Relaxed structures from a DFT study of BH3 adsorbed on Rh(111) precovered with 6.0 Cl per nm²

They can include metastable forms and reference structures, such as a clean host or a free molecule. Learned potentials proposed many of the starting structures, and made any amorphous part.

A slab (BCl6H3Rh64), relaxed in rev-vdW-DF2 with the first 32 atoms held:
74
Lattice="10.7803 0 0 -5.3901 9.336 0 0 0 22.5" pbc="T T F"
Rh 0 1.556 6
Rh 2.695 1.556 6
Rh 5.39 1.556 6
Rh 8.085 1.556 6
Rh -1.347 3.89 6
Rh 1.347 3.89 6
Rh 4.043 3.89 6
Rh 6.738 3.89 6
Rh -2.695 6.224 6
Rh 0 6.224 6
Rh 2.695 6.224 6
Rh 5.39 6.224 6
Rh -4.043 8.558 6
Rh -1.348 8.558 6
Rh 1.348 8.558 6
Rh 4.043 8.558 6
Rh 1.347 0.778 8.2
Rh 4.043 0.778 8.2
Rh 6.738 0.778 8.2
Rh 9.433 0.778 8.2
Rh 0 3.112 8.2
Rh 2.695 3.112 8.2
Rh 5.39 3.112 8.2
Rh 8.085 3.112 8.2
Rh -1.347 5.446 8.2
Rh 1.347 5.446 8.2
Rh 4.043 5.446 8.2
Rh 6.738 5.446 8.2
Rh -2.695 7.78 8.2
Rh 0 7.78 8.2
Rh 2.695 7.78 8.2
Rh 5.39 7.78 8.2
Rh 2.691 0.001 10.339
Rh 4.04 7.002 10.345
Rh 0 0.002 10.406
Rh 8.087 0.003 10.395
Rh 1.355 2.339 10.36
Rh 4.045 2.332 10.397
Rh 6.723 2.336 10.357
Rh 9.431 2.331 10.352
Rh 0.001 4.668 10.383
Rh 2.7 4.666 10.419
Rh 5.383 4.668 10.401
Rh 8.077 4.673 10.356
Rh -4.044 7.003 10.405
Rh -1.346 7.006 10.36
Rh 1.352 6.999 10.409
Rh 0 9.329 10.359
Rh 2.705 1.543 12.532
Rh 8.094 1.549 12.527
Rh -1.357 3.896 12.495
Rh 6.709 3.903 12.538
Rh -4.048 8.56 12.546
Rh -1.371 8.563 12.515
Rh 1.333 8.556 12.549
Rh 5.381 1.529 12.558
Rh 0.005 1.563 12.552
Rh 1.357 3.882 12.562
Rh 4.05 3.869 12.583
Rh -2.689 6.236 12.561
Rh -0.005 6.234 12.562
Rh 2.657 6.213 12.596
Rh 5.422 6.213 12.598
Rh 4.044 8.604 12.591
B 4.039 7.024 13.984
Cl 7.944 3.089 14.401
H 2.957 6.405 14.387
H 5.12 6.409 14.388
H 4.038 8.285 14.37
Cl 2.522 0 14.457
Cl 6.048 0.241 14.549
Cl 0.535 2.835 14.526
Cl -1.305 6.187 14.542
Cl 4.148 3.523 14.836

A slab (BCl6H3Rh64), relaxed in rev-vdW-DF2 with the first 32 atoms held:
74
Lattice="10.7803 0 0 -5.3901 9.336 0 0 0 22.5" pbc="T T F"
Rh 0 1.556 6
Rh 2.695 1.556 6
Rh 5.39 1.556 6
Rh 8.085 1.556 6
Rh -1.347 3.89 6
Rh 1.347 3.89 6
Rh 4.043 3.89 6
Rh 6.738 3.89 6
Rh -2.695 6.224 6
Rh 0 6.224 6
Rh 2.695 6.224 6
Rh 5.39 6.224 6
Rh -4.043 8.558 6
Rh -1.348 8.558 6
Rh 1.348 8.558 6
Rh 4.043 8.558 6
Rh 1.347 0.778 8.2
Rh 4.043 0.778 8.2
Rh 6.738 0.778 8.2
Rh 9.433 0.778 8.2
Rh 0 3.112 8.2
Rh 2.695 3.112 8.2
Rh 5.39 3.112 8.2
Rh 8.085 3.112 8.2
Rh -1.347 5.446 8.2
Rh 1.347 5.446 8.2
Rh 4.043 5.446 8.2
Rh 6.738 5.446 8.2
Rh -2.695 7.78 8.2
Rh 0 7.78 8.2
Rh 2.695 7.78 8.2
Rh 5.39 7.78 8.2
Rh -0.011 0.029 10.417
Rh 8.088 0.004 10.358
Rh 1.337 2.333 10.39
Rh 4.042 2.328 10.396
Rh 6.729 2.348 10.373
Rh 9.414 2.331 10.368
Rh -2.688 4.661 10.375
Rh 0.009 4.667 10.401
Rh 2.687 4.671 10.374
Rh 5.38 4.661 10.368
Rh -4.044 7.009 10.362
Rh -1.364 6.993 10.368
Rh 1.346 7.004 10.358
Rh 4.062 7.001 10.37
Rh -2.684 9.333 10.374
Rh 0.004 9.331 10.386
Rh -1.333 3.871 12.53
Rh 6.719 3.881 12.525
Rh -2.694 6.219 12.525
Rh 2.71 6.218 12.525
Rh 5.392 6.231 12.528
Rh 1.353 8.557 12.505
Rh 4.056 8.558 12.541
Rh 2.727 1.508 12.582
Rh 5.39 1.564 12.557
Rh 8.068 1.568 12.552
Rh 1.373 3.936 12.56
Rh 4.019 3.884 12.561
Rh -0.028 6.219 12.562
Rh -1.331 8.529 12.56
Rh -4.042 8.551 12.576
Rh 0.002 1.539 12.731
B 1.406 0.681 14.144
H 2.703 1.212 14.229
H -3.928 8.598 14.233
Cl 6.669 5.436 14.42
Cl 2.82 7.787 14.424
Cl 6.645 1.582 14.557
Cl -0.753 2.919 14.587
Cl 2.762 4.12 14.567
Cl -0.724 7.353 14.555
H 1.116 0.858 15.301

A slab (BCl6H3Rh64), relaxed in rev-vdW-DF2 with the first 32 atoms held:
74
Lattice="10.7803 0 0 -5.3901 9.336 0 0 0 22.5" pbc="T T F"
Rh 0 1.556 6
Rh 2.695 1.556 6
Rh 5.39 1.556 6
Rh 8.085 1.556 6
Rh -1.347 3.89 6
Rh 1.347 3.89 6
Rh 4.043 3.89 6
Rh 6.738 3.89 6
Rh -2.695 6.224 6
Rh 0 6.224 6
Rh 2.695 6.224 6
Rh 5.39 6.224 6
Rh -4.043 8.558 6
Rh -1.348 8.558 6
Rh 1.348 8.558 6
Rh 4.043 8.558 6
Rh 1.347 0.778 8.2
Rh 4.043 0.778 8.2
Rh 6.738 0.778 8.2
Rh 9.433 0.778 8.2
Rh 0 3.112 8.2
Rh 2.695 3.112 8.2
Rh 5.39 3.112 8.2
Rh 8.085 3.112 8.2
Rh -1.347 5.446 8.2
Rh 1.347 5.446 8.2
Rh 4.043 5.446 8.2
Rh 6.738 5.446 8.2
Rh -2.695 7.78 8.2
Rh 0 7.78 8.2
Rh 2.695 7.78 8.2
Rh 5.39 7.78 8.2
Rh 4.038 7.006 10.335
Rh 5.391 0.015 10.372
Rh 8.074 -0.001 10.404
Rh -1.335 2.33 10.371
Rh 4.022 2.336 10.372
Rh 6.743 2.337 10.364
Rh 1.34 2.352 10.372
Rh -0.007 4.68 10.418
Rh 2.699 4.67 10.395
Rh 5.39 4.675 10.362
Rh 8.074 4.67 10.403
Rh -4.048 7.013 10.397
Rh -1.359 6.992 10.378
Rh 1.345 7.004 10.361
Rh -2.688 9.329 10.367
Rh 5.389 9.332 10.368
Rh -0.003 1.556 12.526
Rh 2.702 1.558 12.532
Rh 5.379 1.553 12.538
Rh 4.01 3.889 12.533
Rh 6.726 3.91 12.53
Rh -4.03 8.542 12.534
Rh -1.352 8.569 12.526
Rh 1.351 8.601 12.539
Rh 8.102 1.546 12.561
Rh -1.349 3.879 12.569
Rh 1.345 3.919 12.589
Rh -2.716 6.22 12.598
Rh -0.01 6.21 12.554
Rh 2.682 6.218 12.566
Rh 5.401 6.23 12.579
Rh 4.022 8.584 12.583
B 4.029 7.017 14.003
Cl 1.421 0.716 14.403
Cl 5.307 3.087 14.402
H 2.948 6.424 14.389
H 5.092 6.393 14.396
Cl 0.025 7.863 14.394
H 4.038 8.284 14.365
Cl 8.821 2.629 14.539
Cl 1.314 4.128 14.863
Cl -2.859 6.174 14.873

A slab (BCl6H3Rh64), relaxed in rev-vdW-DF2 with the first 32 atoms held:
74
Lattice="10.7803 0 0 -5.3901 9.336 0 0 0 22.5" pbc="T T F"
Rh 0 1.556 6
Rh 2.695 1.556 6
Rh 5.39 1.556 6
Rh 8.085 1.556 6
Rh -1.347 3.89 6
Rh 1.347 3.89 6
Rh 4.043 3.89 6
Rh 6.738 3.89 6
Rh -2.695 6.224 6
Rh 0 6.224 6
Rh 2.695 6.224 6
Rh 5.39 6.224 6
Rh -4.043 8.558 6
Rh -1.348 8.558 6
Rh 1.348 8.558 6
Rh 4.043 8.558 6
Rh 1.347 0.778 8.2
Rh 4.043 0.778 8.2
Rh 6.738 0.778 8.2
Rh 9.433 0.778 8.2
Rh 0 3.112 8.2
Rh 2.695 3.112 8.2
Rh 5.39 3.112 8.2
Rh 8.085 3.112 8.2
Rh -1.347 5.446 8.2
Rh 1.347 5.446 8.2
Rh 4.043 5.446 8.2
Rh 6.738 5.446 8.2
Rh -2.695 7.78 8.2
Rh 0 7.78 8.2
Rh 2.695 7.78 8.2
Rh 5.39 7.78 8.2
Rh 2.689 0.008 10.373
Rh 1.334 2.331 10.371
Rh 4.056 2.335 10.372
Rh 6.744 2.337 10.401
Rh 9.42 2.344 10.373
Rh 0.012 4.664 10.368
Rh 2.703 4.677 10.368
Rh 5.378 4.66 10.397
Rh 8.072 4.679 10.399
Rh -1.346 6.993 10.366
Rh 1.347 7.007 10.414
Rh 4.033 7.034 10.368
Rh 6.726 6.989 10.367
Rh -5.382 9.323 10.373
Rh -0.012 9.325 10.375
Rh 2.682 9.333 10.368
Rh 2.685 1.542 12.529
Rh 0.01 1.558 12.523
Rh 8.087 1.589 12.526
Rh 1.35 3.886 12.526
Rh 4.066 3.869 12.539
Rh -2.727 6.215 12.532
Rh -4.05 8.568 12.53
Rh -1.355 8.56 12.529
Rh 5.395 1.532 12.558
Rh -1.335 3.909 12.555
Rh 6.73 3.895 12.594
Rh 0.022 6.201 12.562
Rh 2.677 6.232 12.588
Rh 5.378 6.212 12.58
Rh 1.303 8.545 12.572
Rh 4.04 8.546 12.644
B 4.025 6.957 14.103
H 2.832 6.167 14.238
H 5.19 6.156 14.231
Cl 9.495 0.947 14.426
Cl 2.735 3.021 14.419
Cl -2.785 7.81 14.417
Cl 5.94 0.298 14.549
Cl -0.567 5.008 14.546
Cl 6.725 3.81 14.875
H 4.029 7.368 15.238

A slab (BCl6H3Rh64), relaxed in rev-vdW-DF2 with the first 32 atoms held:
74
Lattice="10.7803 0 0 -5.3901 9.336 0 0 0 22.5" pbc="T T F"
Rh 0 1.556 6
Rh 2.695 1.556 6
Rh 5.39 1.556 6
Rh 8.085 1.556 6
Rh -1.347 3.89 6
Rh 1.347 3.89 6
Rh 4.043 3.89 6
Rh 6.738 3.89 6
Rh -2.695 6.224 6
Rh 0 6.224 6
Rh 2.695 6.224 6
Rh 5.39 6.224 6
Rh -4.043 8.558 6
Rh -1.348 8.558 6
Rh 1.348 8.558 6
Rh 4.043 8.558 6
Rh 1.347 0.778 8.2
Rh 4.043 0.778 8.2
Rh 6.738 0.778 8.2
Rh 9.433 0.778 8.2
Rh 0 3.112 8.2
Rh 2.695 3.112 8.2
Rh 5.39 3.112 8.2
Rh 8.085 3.112 8.2
Rh -1.347 5.446 8.2
Rh 1.347 5.446 8.2
Rh 4.043 5.446 8.2
Rh 6.738 5.446 8.2
Rh -2.695 7.78 8.2
Rh 0 7.78 8.2
Rh 2.695 7.78 8.2
Rh 5.39 7.78 8.2
Rh 4.042 7.001 10.335
Rh 0.005 0.003 10.41
Rh 2.69 0.011 10.377
Rh 1.345 2.336 10.357
Rh 4.052 2.333 10.366
Rh 6.733 2.345 10.371
Rh 9.42 2.324 10.373
Rh -2.689 4.673 10.367
Rh 0.005 4.68 10.373
Rh 2.684 4.671 10.398
Rh 5.375 4.67 10.388
Rh -4.046 7.009 10.377
Rh -1.357 7.001 10.401
Rh 1.341 7.019 10.397
Rh -0.012 9.327 10.377
Rh 2.693 9.327 10.364
Rh -0.008 1.536 12.545
Rh 2.722 1.576 12.545
Rh 5.395 1.573 12.523
Rh 8.095 1.553 12.535
Rh -1.357 3.888 12.519
Rh 1.343 3.911 12.527
Rh 1.329 8.543 12.538
Rh 4.048 3.88 12.552
Rh 6.746 3.9 12.553
Rh -2.698 6.184 12.557
Rh 0.012 6.24 12.593
Rh 2.675 6.217 12.585
Rh 5.39 6.215 12.563
Rh -4.038 8.593 12.557
Rh -1.375 8.564 12.562
Rh 4.061 8.58 12.585
B 4.042 7.009 14.004
Cl 6.772 0.807 14.407
Cl -0.013 3.023 14.404
H 2.968 6.386 14.388
H 5.112 6.41 14.397
H 4.035 8.272 14.37
Cl -2.75 8.515 14.539
Cl 3.468 2.776 14.556
Cl 7.545 4.854 14.56
Cl 0.106 6.481 14.863
